Relaxed structures from a DFT study of Li on Zn's site next to a vacancy of O in ZnO (P63mc)

They can include metastable forms and reference structures, such as a clean host or a free molecule. Learned potentials proposed many of the starting structures, and made any amorphous part.

A periodic cell (LiO69Zn69, charge +1), relaxed in HSE06:
139
Lattice="0 11.2562 -5.221 8.1234 -8.4421 -5.221 -8.1234 -8.4421 -5.221" pbc="T T T"
O 0 -9.406 -13.694
O -0.016 -3.743 -13.689
Zn -3.252 -1.885 -13.052
Zn -0.038 -1.815 -13.053
Zn 3.289 -1.82 -13.053
Zn -1.642 -4.681 -13.035
Zn -0.378 -7.735 -12.908
Zn 1.63 -4.242 -12.898
O 0 -13.127 -11.068
O -1.611 -10.307 -11.09
O 1.622 -10.323 -11.063
O -3.23 -7.491 -11.088
O -0.006 -7.503 -11.063
O 3.246 -7.508 -11.081
O -1.619 -4.688 -11.064
O 1.618 -4.682 -11.052
O -3.24 -1.874 -11.074
O 0.003 -1.889 -11.075
O 3.244 -1.886 -11.07
O -4.848 0.923 -11.103
O -1.625 0.931 -11.064
O 1.62 0.925 -11.068
O 4.866 0.935 -11.065
Zn -6.485 1.869 -10.995
Zn -0.016 -14.996 -10.467
Zn -1.63 -12.187 -10.456
Zn 1.667 -6.591 -10.464
Zn 3.232 1.879 -10.455
Zn 6.481 1.884 -10.472
Zn 1.631 -12.194 -10.447
Zn 0.016 -9.41 -10.409
Zn -1.638 -6.542 -10.399
Zn -3.253 -3.74 -10.438
Zn -0.029 -3.74 -10.389
Zn 3.281 -3.747 -10.4
Zn -4.862 -0.942 -10.399
Zn -1.624 -0.939 -10.428
Zn 1.621 -0.942 -10.43
Zn 4.871 -0.941 -10.445
Zn -3.242 1.867 -10.392
Zn -0.002 1.869 -10.436
O -1.644 -12.177 -8.472
O 1.624 -12.212 -8.454
O -3.228 -9.365 -8.481
O 3.24 -9.387 -8.461
O -4.853 -6.552 -8.465
O 1.617 -6.563 -8.477
O 4.865 -6.573 -8.466
O -3.235 -3.758 -8.459
O 6.494 -3.777 -8.473
O -6.497 -3.747 -8.457
O -4.863 -0.945 -8.456
O 4.879 -0.934 -8.452
O -3.247 1.867 -8.45
O 0.009 1.874 -8.452
O 3.225 1.886 -8.465
O 6.488 1.885 -8.473
O -4.856 4.706 -8.464
O 1.623 4.691 -8.461
O 4.878 4.683 -8.466
O 0.003 -9.382 -8.445
O -1.618 -6.565 -8.44
O 0.001 -3.746 -8.428
O 3.25 -3.746 -8.434
O -1.611 -0.943 -8.447
O 1.629 -0.94 -8.446
O -1.634 4.682 -8.45
Zn -4.805 -10.356 -7.897
Zn -1.624 -10.306 -7.815
Zn 1.629 -10.324 -7.828
Zn 4.863 -10.303 -7.837
Zn -3.242 -7.504 -7.82
Zn 0.01 -7.503 -7.821
Zn 3.24 -7.508 -7.849
Zn -4.866 -4.67 -7.836
Zn -1.626 -4.689 -7.81
Zn 1.624 -4.7 -7.829
Zn 4.871 -4.712 -7.839
Zn -6.446 -1.862 -7.827
Zn -3.256 -1.874 -7.844
Zn 0.004 -1.867 -7.799
Zn 3.244 -1.871 -7.81
Zn 6.473 -1.938 -7.849
Zn -1.631 0.949 -7.844
Zn 1.611 0.934 -7.815
Zn 4.807 0.943 -7.846
Zn -3.241 3.698 -7.823
Zn 0 3.751 -7.84
Zn 3.242 3.762 -7.836
Zn -1.626 6.547 -7.834
Zn 1.634 6.559 -7.834
Li -4.521 0.729 -7.693
O -6.498 -7.485 -5.854
O 3.247 -7.506 -5.858
O 6.5 -7.504 -5.853
O 4.881 -4.692 -5.855
O -3.249 -1.875 -5.851
O 0.011 3.757 -5.853
O 3.256 3.758 -5.853
O 1.636 6.573 -5.852
O -0.015 9.372 -5.855
O -3.253 -7.518 -5.844
O -0.001 -7.511 -5.841
O -4.87 -4.69 -5.846
O -1.626 -4.7 -5.833
O 1.626 -4.698 -5.849
O 0.012 -1.874 -5.808
O 3.251 -1.867 -5.821
O -1.624 0.942 -5.85
O 1.634 0.932 -5.82
O -3.256 3.753 -5.839
O -1.629 6.565 -5.843
Zn -4.85 -6.558 -5.238
Zn -1.626 -6.579 -5.212
Zn 1.624 -6.573 -5.223
Zn 4.865 -6.567 -5.233
Zn 0.002 -3.768 -5.228
Zn 3.251 -3.764 -5.244
Zn -3.243 -3.741 -5.23
Zn -4.874 -0.916 -5.239
Zn -1.636 -0.929 -5.239
Zn 1.629 -0.936 -5.182
Zn 4.89 -0.926 -5.242
Zn -3.274 1.86 -5.243
Zn -0.009 1.883 -5.239
Zn 3.261 1.888 -5.232
Zn -1.621 4.677 -5.242
Zn 1.631 4.696 -5.222
Zn 0.008 7.48 -5.248
O 3.255 -3.772 -3.259
O 0.001 -3.771 -3.237
O -3.228 -3.736 -3.24
O -1.637 -0.927 -3.242
O -0.008 1.888 -3.244
O 1.63 -0.937 -3.145
Zn -0.054 -1.908 -2.677
Zn 1.63 1.005 -2.675
Zn -1.634 0.95 -2.628
Zn 0.008 3.765 -2.617

A periodic cell (LiO69Zn69, charge -1), relaxed in HSE06:
139
Lattice="0 11.2562 -5.221 8.1234 -8.4421 -5.221 -8.1234 -8.4421 -5.221" pbc="T T T"
O 0.03 -9.294 -13.663
O -0.003 -3.755 -13.678
Zn 0.183 -7.334 -13.16
Zn 1.571 -4.932 -13.162
Zn -1.63 -4.687 -13.066
Zn 0.001 -1.892 -13.057
Zn 3.224 -1.937 -13.065
Zn -3.258 -1.861 -13.047
O -0.005 -13.134 -11.065
O -1.624 -10.305 -11.069
O 1.625 -10.324 -11.058
O -3.249 -7.505 -11.066
O 0.021 -7.485 -11.14
O 3.275 -7.516 -11.053
O -1.637 -4.683 -11.075
O 1.621 -4.717 -11.141
O -3.266 -1.858 -11.065
O -0.005 -1.877 -11.068
O 3.247 -1.885 -11.075
O -1.644 0.941 -11.071
O 1.617 0.939 -11.076
O 4.872 0.935 -11.074
O -4.951 0.985 -11.004
Zn 0.009 -9.349 -10.48
Zn -1.601 -6.57 -10.481
Zn 1.667 -6.59 -10.484
Zn 0.017 -3.772 -10.483
Zn 3.231 -3.777 -10.486
Zn 1.624 -0.94 -10.455
Zn 4.871 -0.943 -10.453
Zn 3.247 1.877 -10.454
Zn -0.004 -15.014 -10.438
Zn -1.624 -12.183 -10.447
Zn 1.623 -12.195 -10.445
Zn -3.253 -3.736 -10.441
Zn -4.886 -0.899 -10.383
Zn -1.631 -0.935 -10.44
Zn -3.284 1.868 -10.389
Zn -0.015 1.872 -10.446
Zn 6.498 1.878 -10.44
Zn -6.552 1.906 -10.176
O -1.626 -12.191 -8.458
O 1.623 -12.202 -8.456
O -0.006 -9.377 -8.478
O 3.252 -9.389 -8.457
O -4.88 -6.566 -8.451
O -1.622 -6.577 -8.482
O 1.626 -6.569 -8.475
O 4.886 -6.553 -8.456
O -3.243 -3.766 -8.454
O 0.01 -3.764 -8.483
O 3.247 -3.757 -8.485
O -1.61 -0.948 -8.455
O 1.633 -0.94 -8.466
O 4.88 -0.937 -8.465
O 0.014 1.877 -8.46
O 3.257 1.879 -8.464
O 6.5 1.88 -8.457
O -1.638 4.687 -8.451
O 1.619 4.696 -8.459
O 4.862 4.705 -8.462
O -3.272 -9.387 -8.446
O -6.501 -3.734 -8.446
O 6.511 -3.717 -8.449
O -4.851 -0.95 -8.437
O -3.223 1.865 -8.442
O -4.93 4.62 -8.447
Zn 3.257 -7.504 -7.859
Zn 3.26 -1.884 -7.851
Zn -4.905 -10.298 -7.765
Zn -1.631 -10.312 -7.835
Zn 1.621 -10.32 -7.85
Zn 4.87 -10.338 -7.843
Zn -3.249 -7.505 -7.832
Zn 0.004 -7.504 -7.845
Zn -4.879 -4.685 -7.828
Zn -1.616 -4.701 -7.848
Zn 1.631 -4.698 -7.845
Zn 4.883 -4.673 -7.847
Zn -3.256 -1.875 -7.833
Zn 0.008 -1.889 -7.848
Zn -6.471 -1.826 -7.831
Zn 6.538 -1.821 -7.837
Zn -1.629 0.94 -7.835
Zn 1.634 0.937 -7.839
Zn 4.893 0.939 -7.835
Zn -3.274 3.705 -7.834
Zn -0.01 3.751 -7.832
Zn 3.246 3.754 -7.834
Zn -1.627 6.56 -7.826
Zn 1.624 6.573 -7.821
Li -4.635 0.804 -7.73
O -0.003 -7.505 -5.854
O 3.245 -7.502 -5.859
O 6.488 -7.5 -5.851
O -1.619 -4.702 -5.855
O 1.628 -4.689 -5.852
O 4.87 -4.677 -5.852
O 0.008 -1.886 -5.858
O 3.252 -1.876 -5.863
O 1.633 0.94 -5.852
O -6.513 -7.527 -5.835
O -3.254 -7.51 -5.849
O -4.878 -4.71 -5.838
O -3.236 -1.897 -5.836
O -1.604 0.931 -5.839
O -3.236 3.758 -5.839
O 0.006 3.757 -5.843
O 3.246 3.757 -5.846
O -1.61 6.579 -5.839
O 1.626 6.577 -5.841
O 0.012 9.403 -5.836
Zn -4.889 -6.594 -5.212
Zn -1.634 -6.578 -5.216
Zn 1.622 -6.568 -5.227
Zn 4.868 -6.556 -5.232
Zn -3.25 -3.77 -5.222
Zn -0.001 -3.756 -5.221
Zn 3.247 -3.742 -5.212
Zn -4.865 -0.924 -5.243
Zn -1.618 -0.946 -5.225
Zn 1.629 -0.939 -5.232
Zn 4.869 -0.938 -5.214
Zn -3.254 1.865 -5.242
Zn 0.009 1.878 -5.219
Zn 3.254 1.88 -5.217
Zn -1.621 4.699 -5.219
Zn 1.627 4.707 -5.211
Zn 0.013 7.531 -5.207
O 1.62 -0.935 -3.254
O -3.267 -3.783 -3.231
O -0.005 -3.748 -3.234
O 3.241 -3.728 -3.225
O -1.624 -0.947 -3.234
O 0.005 1.881 -3.231
Zn 0.011 -1.867 -2.59
Zn -1.623 0.936 -2.618
Zn 1.622 0.924 -2.589
Zn 0.003 3.763 -2.61

A periodic cell (LiO69Zn69, charge +1), relaxed in DD-r2SCAN (23.1% exact exchange):
139
Lattice="0 11.1744 -5.1763 8.0644 -8.3808 -5.1763 -8.0644 -8.3808 -5.1763" pbc="T T T"
O -0.001 -9.339 -13.58
O -0.019 -3.716 -13.574
Zn -1.633 -4.645 -12.928
Zn -3.23 -1.871 -12.944
Zn -0.041 -1.804 -12.946
Zn 3.264 -1.808 -12.944
Zn -0.372 -7.675 -12.805
Zn 1.616 -4.216 -12.792
O -0.002 -13.03 -10.976
O -1.599 -10.229 -10.999
O 1.608 -10.248 -10.97
O 3.217 -7.452 -10.989
O -3.206 -7.434 -10.996
O -0.007 -7.446 -10.97
O -1.608 -4.653 -10.97
O 1.603 -4.648 -10.957
O -3.217 -1.86 -10.982
O 0.002 -1.877 -10.983
O 3.217 -1.874 -10.977
O -4.812 0.916 -11.012
O -1.614 0.923 -10.97
O 1.605 0.917 -10.975
O 4.827 0.928 -10.972
Zn -6.438 1.856 -10.907
Zn -0.019 -14.885 -10.381
Zn -1.619 -12.095 -10.372
Zn 1.617 -12.105 -10.361
Zn 1.65 -6.54 -10.373
Zn -3.23 -3.712 -10.352
Zn 4.831 -0.935 -10.358
Zn 3.205 1.866 -10.368
Zn 6.43 1.871 -10.388
Zn 0.015 -9.338 -10.323
Zn -1.626 -6.493 -10.312
Zn -0.03 -3.713 -10.3
Zn 3.254 -3.72 -10.312
Zn -4.826 -0.934 -10.317
Zn -1.611 -0.933 -10.34
Zn 1.607 -0.936 -10.342
Zn -3.22 1.852 -10.308
Zn -0.003 1.855 -10.348
O -1.635 -12.086 -8.403
O 1.61 -12.126 -8.383
O -3.204 -9.295 -8.412
O 0.002 -9.313 -8.374
O 3.212 -9.319 -8.392
O -4.816 -6.503 -8.393
O -1.606 -6.516 -8.367
O 1.602 -6.515 -8.403
O 4.826 -6.525 -8.398
O 6.445 -3.751 -8.403
O -6.451 -3.72 -8.386
O -3.212 -3.728 -8.387
O 0 -3.717 -8.353
O 3.224 -3.716 -8.36
O -4.831 -0.938 -8.387
O -1.598 -0.937 -8.374
O 1.616 -0.932 -8.373
O 4.843 -0.926 -8.38
O -3.227 1.855 -8.379
O 0.006 1.859 -8.379
O 3.198 1.873 -8.393
O 6.439 1.873 -8.403
O -1.624 4.648 -8.377
O -4.821 4.673 -8.393
O 1.609 4.657 -8.391
O 4.84 4.65 -8.397
Zn -4.768 -10.28 -7.835
Zn 1.615 -10.251 -7.765
Zn -1.614 -10.231 -7.751
Zn 4.824 -10.227 -7.773
Zn 3.214 -7.455 -7.786
Zn -3.218 -7.448 -7.756
Zn 0.008 -7.449 -7.754
Zn 1.611 -4.665 -7.763
Zn 4.834 -4.678 -7.777
Zn -4.83 -4.634 -7.772
Zn -6.403 -1.85 -7.763
Zn -3.233 -1.857 -7.779
Zn 6.426 -1.924 -7.788
Zn -1.624 0.941 -7.778
Zn 4.772 0.94 -7.785
Zn -3.22 3.674 -7.759
Zn -0.002 3.723 -7.776
Zn 3.216 3.736 -7.773
Zn -1.616 6.5 -7.769
Zn 1.621 6.512 -7.771
Zn -1.615 -4.653 -7.744
Zn 0.004 -1.852 -7.73
Zn 3.22 -1.855 -7.743
Zn 1.598 0.927 -7.747
Li -4.507 0.733 -7.638
O -3.23 -7.464 -5.795
O -0.002 -7.458 -5.79
O 3.222 -7.452 -5.811
O -6.452 -7.428 -5.803
O 6.45 -7.448 -5.807
O -4.835 -4.654 -5.798
O -1.616 -4.667 -5.782
O 1.612 -4.663 -5.798
O 4.845 -4.657 -5.808
O -3.227 -1.861 -5.801
O 0.012 -1.859 -5.753
O 3.226 -1.851 -5.769
O -1.613 0.937 -5.8
O 1.622 0.924 -5.767
O -3.235 3.727 -5.79
O 0.01 3.731 -5.804
O 3.232 3.731 -5.804
O -1.62 6.517 -5.794
O 1.625 6.526 -5.804
O -0.018 9.304 -5.804
Zn -4.816 -6.509 -5.195
Zn -1.616 -6.532 -5.169
Zn 1.61 -6.525 -5.181
Zn 4.827 -6.518 -5.193
Zn -3.221 -3.714 -5.187
Zn 0 -3.74 -5.184
Zn 3.227 -3.736 -5.204
Zn -4.841 -0.909 -5.201
Zn -1.626 -0.921 -5.195
Zn 4.855 -0.917 -5.202
Zn -3.253 1.847 -5.205
Zn -0.009 1.871 -5.197
Zn 3.239 1.875 -5.19
Zn -1.611 4.642 -5.201
Zn 1.619 4.663 -5.181
Zn 0.007 7.425 -5.208
Zn 1.617 -0.928 -5.13
O -3.205 -3.708 -3.213
O 0 -3.744 -3.208
O 3.229 -3.744 -3.234
O -1.628 -0.919 -3.214
O -0.01 1.875 -3.217
O 1.617 -0.928 -3.108
Zn -0.057 -1.894 -2.655
Zn 1.618 1.002 -2.652
Zn -1.625 0.945 -2.611
Zn 0.006 3.738 -2.598

A periodic cell (LiO69Zn69, charge -1), relaxed in DD-r2SCAN (23.1% exact exchange):
139
Lattice="0 11.1744 -5.1763 8.0644 -8.3808 -5.1763 -8.0644 -8.3808 -5.1763" pbc="T T T"
O 0.001 -3.733 -13.555
O 0.03 -9.22 -13.541
Zn 1.56 -4.913 -13.051
Zn 0.196 -7.274 -13.049
Zn -1.618 -4.654 -12.954
Zn 3.198 -1.927 -12.953
Zn 0.002 -1.882 -12.945
Zn -3.235 -1.848 -12.935
O -0.005 -13.041 -10.966
O 1.612 -10.251 -10.959
O -1.613 -10.23 -10.97
O -3.226 -7.451 -10.968
O 3.25 -7.46 -10.953
O 0.021 -7.429 -11.045
O 1.608 -4.685 -11.048
O -1.627 -4.648 -10.977
O -0.006 -1.864 -10.97
O 3.223 -1.872 -10.977
O -3.244 -1.843 -10.967
O -1.634 0.934 -10.975
O 1.604 0.933 -10.98
O 4.837 0.927 -10.977
O -4.921 0.98 -10.906
Zn -1.612 -12.095 -10.357
Zn 1.611 -12.108 -10.353
Zn 0.008 -9.278 -10.391
Zn -1.589 -6.524 -10.393
Zn 1.652 -6.541 -10.389
Zn 3.204 -3.752 -10.398
Zn 0.018 -3.745 -10.396
Zn -1.621 -0.929 -10.35
Zn 1.611 -0.933 -10.367
Zn 4.835 -0.937 -10.363
Zn -0.017 1.857 -10.355
Zn 3.224 1.863 -10.365
Zn -0.003 -14.907 -10.347
Zn -3.231 -3.708 -10.349
Zn -4.851 -0.891 -10.293
Zn -3.262 1.853 -10.301
Zn 6.451 1.862 -10.349
Zn -6.503 1.891 -10.07
O -1.613 -12.105 -8.383
O 1.611 -12.113 -8.38
O -3.25 -9.32 -8.371
O -0.007 -9.309 -8.404
O 3.229 -9.321 -8.383
O -4.846 -6.519 -8.375
O -1.612 -6.53 -8.408
O 1.613 -6.522 -8.398
O 4.852 -6.505 -8.381
O -6.455 -3.706 -8.369
O -3.221 -3.738 -8.378
O 0.01 -3.739 -8.41
O 3.223 -3.731 -8.412
O 6.465 -3.687 -8.372
O -4.817 -0.943 -8.361
O -1.598 -0.942 -8.38
O 1.622 -0.934 -8.392
O 4.844 -0.93 -8.39
O -3.2 1.852 -8.367
O 0.013 1.862 -8.384
O 3.236 1.864 -8.389
O 6.457 1.864 -8.38
O -4.9 4.582 -8.37
O -1.627 4.653 -8.374
O 1.606 4.661 -8.383
O 4.827 4.67 -8.388
Zn 4.835 -10.265 -7.777
Zn -1.62 -10.238 -7.769
Zn 1.608 -10.245 -7.783
Zn -3.226 -7.451 -7.765
Zn 0.003 -7.45 -7.775
Zn 3.235 -7.45 -7.792
Zn -4.845 -4.651 -7.759
Zn -1.604 -4.667 -7.781
Zn 1.62 -4.664 -7.775
Zn 4.848 -4.638 -7.78
Zn -3.231 -1.86 -7.763
Zn 0.009 -1.877 -7.782
Zn 3.237 -1.872 -7.785
Zn -6.427 -1.813 -7.761
Zn 6.492 -1.804 -7.769
Zn -1.618 0.931 -7.765
Zn 1.623 0.929 -7.772
Zn 4.86 0.931 -7.767
Zn -3.252 3.68 -7.765
Zn -0.011 3.723 -7.763
Zn 3.222 3.726 -7.765
Zn -1.615 6.513 -7.757
Zn 1.612 6.525 -7.753
Zn -4.872 -10.223 -7.696
Li -4.617 0.807 -7.668
O -6.466 -7.479 -5.781
O -3.231 -7.457 -5.796
O -0.004 -7.452 -5.8
O 3.222 -7.447 -5.808
O 6.441 -7.447 -5.797
O -4.844 -4.678 -5.784
O -1.607 -4.669 -5.803
O 1.616 -4.656 -5.799
O 4.834 -4.643 -5.8
O -3.212 -1.886 -5.781
O 0.008 -1.873 -5.807
O 3.228 -1.864 -5.812
O -1.591 0.923 -5.784
O 1.622 0.934 -5.8
O -3.211 3.732 -5.785
O 0.007 3.73 -5.788
O 3.222 3.73 -5.792
O -1.597 6.532 -5.785
O 1.614 6.53 -5.787
O 0.017 9.337 -5.781
Zn -4.855 -6.549 -5.166
Zn -1.624 -6.531 -5.169
Zn 1.61 -6.521 -5.181
Zn 4.832 -6.509 -5.187
Zn -3.227 -3.745 -5.176
Zn -0.001 -3.73 -5.174
Zn 3.223 -3.715 -5.166
Zn -4.83 -0.919 -5.199
Zn -1.605 -0.94 -5.178
Zn 1.617 -0.933 -5.19
Zn 4.832 -0.933 -5.168
Zn -3.229 1.852 -5.198
Zn 0.01 1.864 -5.172
Zn 3.231 1.867 -5.17
Zn -1.608 4.666 -5.171
Zn 1.616 4.673 -5.164
Zn 0.013 7.479 -5.16
O -3.246 -3.759 -3.2
O -0.005 -3.72 -3.203
O 3.217 -3.7 -3.194
O -1.612 -0.942 -3.202
O 1.608 -0.929 -3.228
O 0.006 1.867 -3.199
Zn 0.014 -1.853 -2.564
Zn -1.611 0.927 -2.594
Zn 1.61 0.914 -2.564
Zn 0.002 3.734 -2.585

A periodic cell (LiO69Zn69, charge +1), relaxed in r2SCAN:
139
Lattice="0 11.2083 -5.2113 8.0889 -8.4062 -5.2113 -8.0889 -8.4062 -5.2113" pbc="T T T"
O 0.004 -9.368 -13.675
O -0.021 -3.729 -13.67
Zn -1.64 -4.659 -13.011
Zn -3.239 -1.876 -13.029
Zn -0.039 -1.811 -13.029
Zn 3.272 -1.816 -13.028
Zn -0.372 -7.697 -12.89
Zn 1.621 -4.231 -12.878
O -0.002 -13.069 -11.053
O -1.605 -10.26 -11.074
O -3.217 -7.458 -11.071
O 3.229 -7.475 -11.07
O -3.226 -1.866 -11.06
O 0.002 -1.881 -11.059
O 3.227 -1.879 -11.054
O -4.826 0.918 -11.082
O 1.61 0.92 -11.052
O 4.841 0.93 -11.05
O 1.614 -10.279 -11.047
O -0.008 -7.469 -11.045
O -1.614 -4.667 -11.047
O 1.608 -4.662 -11.033
O -1.618 0.925 -11.048
Zn -6.458 1.862 -10.948
Zn 6.447 1.877 -10.454
Zn -0.021 -14.93 -10.449
Zn -1.624 -12.132 -10.439
Zn 1.623 -12.142 -10.428
Zn 0.015 -9.367 -10.391
Zn 1.657 -6.561 -10.445
Zn -1.632 -6.513 -10.379
Zn -3.24 -3.724 -10.418
Zn -0.03 -3.724 -10.368
Zn 3.264 -3.732 -10.381
Zn -4.841 -0.942 -10.382
Zn -1.617 -0.936 -10.408
Zn 1.612 -0.938 -10.41
Zn 4.846 -0.938 -10.426
Zn -3.226 1.859 -10.374
Zn -0.003 1.86 -10.416
Zn 3.215 1.871 -10.436
O -1.639 -12.125 -8.462
O -3.215 -9.324 -8.469
O 3.223 -9.347 -8.453
O -4.832 -6.523 -8.452
O 1.608 -6.534 -8.467
O 4.841 -6.544 -8.457
O 6.465 -3.761 -8.462
O 3.209 1.879 -8.454
O 6.458 1.882 -8.464
O -4.833 4.683 -8.454
O 1.614 4.671 -8.451
O 4.854 4.665 -8.457
O 1.616 -12.161 -8.444
O 0.002 -9.341 -8.434
O -1.611 -6.535 -8.426
O -6.47 -3.732 -8.446
O -3.222 -3.738 -8.446
O 0 -3.728 -8.414
O 3.234 -3.728 -8.422
O -4.847 -0.937 -8.446
O -1.604 -0.938 -8.435
O 1.621 -0.935 -8.434
O 4.858 -0.929 -8.441
O -3.239 1.861 -8.439
O 0.005 1.865 -8.44
O -1.628 4.663 -8.438
Zn -4.788 -10.309 -7.879
Zn -1.618 -10.263 -7.802
Zn 1.62 -10.282 -7.815
Zn 4.839 -10.259 -7.824
Zn -3.228 -7.471 -7.806
Zn 0.009 -7.471 -7.806
Zn 3.223 -7.476 -7.836
Zn -1.62 -4.667 -7.794
Zn 1.616 -4.68 -7.814
Zn 4.848 -4.691 -7.826
Zn -4.845 -4.649 -7.821
Zn -6.419 -1.857 -7.812
Zn -3.245 -1.861 -7.829
Zn 0.003 -1.857 -7.782
Zn 3.23 -1.861 -7.795
Zn 6.446 -1.927 -7.836
Zn -1.63 0.945 -7.828
Zn 1.603 0.93 -7.798
Zn 4.788 0.941 -7.832
Zn -3.226 3.684 -7.809
Zn -0.002 3.734 -7.826
Zn 3.226 3.747 -7.821
Zn -1.62 6.52 -7.819
Zn 1.626 6.531 -7.821
Li -4.535 0.744 -7.695
O 3.231 -7.474 -5.854
O -3.238 -7.487 -5.837
O -0.002 -7.48 -5.834
O 6.469 -7.471 -5.849
O -6.472 -7.45 -5.841
O -4.85 -4.669 -5.84
O -1.62 -4.68 -5.824
O 1.617 -4.677 -5.841
O 4.859 -4.671 -5.85
O -3.237 -1.866 -5.844
O 0.011 -1.865 -5.799
O 3.236 -1.858 -5.814
O -1.618 0.939 -5.842
O 1.626 0.928 -5.813
O -3.243 3.738 -5.833
O 0.01 3.741 -5.846
O 3.242 3.742 -5.846
O -1.625 6.537 -5.836
O 1.63 6.544 -5.847
O -0.019 9.331 -5.843
Zn -1.62 -6.551 -5.202
Zn -4.828 -6.529 -5.228
Zn 1.615 -6.545 -5.214
Zn 4.841 -6.538 -5.226
Zn 0.001 -3.75 -5.216
Zn -3.231 -3.725 -5.22
Zn 3.236 -3.746 -5.235
Zn -4.855 -0.91 -5.232
Zn -1.63 -0.925 -5.228
Zn 1.621 -0.931 -5.167
Zn 4.868 -0.921 -5.232
Zn -3.263 1.851 -5.236
Zn -0.009 1.875 -5.228
Zn 3.247 1.88 -5.221
Zn -1.616 4.656 -5.232
Zn 1.624 4.676 -5.213
Zn 0.007 7.445 -5.239
O 3.239 -3.754 -3.257
O 0 -3.754 -3.233
O -3.216 -3.721 -3.238
O -1.632 -0.923 -3.239
O -0.01 1.88 -3.241
O 1.622 -0.931 -3.145
Zn -0.053 -1.897 -2.667
Zn 1.623 1 -2.664
Zn -1.63 0.947 -2.625
Zn 0.006 3.749 -2.612

A periodic cell (LiO69Zn69, charge -1), relaxed in r2SCAN:
139
Lattice="0 11.2083 -5.2113 8.0889 -8.4062 -5.2113 -8.0889 -8.4062 -5.2113" pbc="T T T"
O 0.006 -3.75 -13.651
O 0.035 -9.237 -13.634
Zn 0.213 -7.281 -13.144
Zn 1.561 -4.95 -13.146
Zn -1.624 -4.667 -13.04
Zn -3.244 -1.852 -13.019
Zn 0.003 -1.892 -13.031
Zn 3.205 -1.941 -13.039
O 0.024 -7.45 -11.134
O -1.632 -4.662 -11.056
O 1.613 -4.702 -11.136
O 3.232 -1.88 -11.056
O -1.641 0.937 -11.053
O 1.608 0.935 -11.058
O 4.851 0.929 -11.055
O -0.006 -13.08 -11.044
O -1.617 -10.259 -11.047
O 1.618 -10.281 -11.037
O -3.234 -7.474 -11.044
O 3.261 -7.483 -11.035
O -0.006 -1.871 -11.048
O -3.256 -1.847 -11.044
O -4.944 0.988 -10.97
Zn 0.01 -9.302 -10.462
Zn 1.66 -6.562 -10.457
Zn -1.59 -6.544 -10.463
Zn 0.02 -3.759 -10.465
Zn 3.212 -3.767 -10.468
Zn -0.005 -14.951 -10.415
Zn -1.617 -12.129 -10.424
Zn 1.616 -12.144 -10.421
Zn -3.24 -3.718 -10.417
Zn -4.866 -0.893 -10.36
Zn -1.625 -0.932 -10.417
Zn 1.616 -0.937 -10.434
Zn 4.848 -0.942 -10.43
Zn -3.271 1.859 -10.367
Zn -0.018 1.862 -10.422
Zn 3.233 1.868 -10.432
Zn 6.468 1.868 -10.417
Zn -6.531 1.901 -10.116
O -0.006 -9.337 -8.467
O -1.615 -6.551 -8.472
O 1.618 -6.542 -8.46
O 0.011 -3.751 -8.473
O 3.233 -3.743 -8.474
O 1.627 -0.937 -8.452
O 4.861 -0.932 -8.45
O 1.616 -12.152 -8.441
O -1.616 -12.143 -8.443
O -3.262 -9.35 -8.427
O 3.238 -9.35 -8.443
O -4.862 -6.539 -8.433
O 4.866 -6.522 -8.44
O -6.474 -3.716 -8.429
O -3.23 -3.749 -8.438
O 6.485 -3.693 -8.431
O -4.832 -0.942 -8.42
O -1.603 -0.945 -8.44
O -3.212 1.856 -8.427
O 0.014 1.867 -8.444
O 3.248 1.87 -8.449
O 6.484 1.869 -8.44
O -4.922 4.585 -8.429
O -1.634 4.667 -8.434
O 1.611 4.676 -8.442
O 4.842 4.685 -8.448
Zn -1.624 -10.27 -7.82
Zn 1.612 -10.277 -7.834
Zn 4.848 -10.3 -7.827
Zn -3.235 -7.473 -7.816
Zn 0.004 -7.473 -7.825
Zn 3.245 -7.473 -7.841
Zn -4.86 -4.665 -7.809
Zn -1.608 -4.682 -7.832
Zn 1.625 -4.678 -7.823
Zn 4.864 -4.649 -7.829
Zn -3.242 -1.866 -7.814
Zn 0.009 -1.884 -7.831
Zn 3.248 -1.878 -7.834
Zn -6.445 -1.818 -7.812
Zn 6.517 -1.803 -7.819
Zn -1.623 0.935 -7.815
Zn 1.63 0.932 -7.821
Zn 4.879 0.935 -7.816
Zn -3.261 3.69 -7.815
Zn -0.011 3.734 -7.812
Zn 3.232 3.737 -7.814
Zn -1.621 6.533 -7.806
Zn 1.616 6.546 -7.802
Zn -4.889 -10.251 -7.734
Li -4.633 0.812 -7.72
O 3.239 -1.869 -5.854
O -6.488 -7.507 -5.818
O -3.241 -7.48 -5.84
O -0.004 -7.475 -5.843
O 3.231 -7.47 -5.85
O 6.459 -7.47 -5.84
O -4.859 -4.694 -5.826
O -1.611 -4.684 -5.847
O 1.622 -4.669 -5.84
O 4.848 -4.655 -5.842
O -3.223 -1.892 -5.824
O 0.008 -1.879 -5.849
O -1.596 0.926 -5.827
O 1.628 0.936 -5.842
O -3.221 3.743 -5.828
O 0.006 3.741 -5.83
O 3.232 3.741 -5.834
O -1.601 6.553 -5.826
O 1.619 6.55 -5.829
O 0.02 9.369 -5.819
Zn -4.87 -6.57 -5.198
Zn -1.629 -6.551 -5.202
Zn 1.614 -6.541 -5.213
Zn 4.846 -6.527 -5.219
Zn -3.237 -3.758 -5.208
Zn -0.002 -3.741 -5.205
Zn 3.232 -3.724 -5.194
Zn -4.844 -0.92 -5.23
Zn -1.61 -0.944 -5.21
Zn 1.622 -0.936 -5.22
Zn 4.846 -0.935 -5.197
Zn -3.239 1.857 -5.228
Zn 0.011 1.87 -5.203
Zn 3.241 1.872 -5.201
Zn -1.614 4.681 -5.203
Zn 1.62 4.687 -5.196
Zn 0.014 7.503 -5.191
O -3.259 -3.774 -3.225
O -0.006 -3.73 -3.226
O 3.226 -3.708 -3.214
O -1.618 -0.946 -3.226
O 1.613 -0.932 -3.249
O 0.006 1.872 -3.222
Zn 0.013 -1.858 -2.574
Zn -1.617 0.929 -2.609
Zn 1.615 0.916 -2.574
Zn 0.002 3.746 -2.601
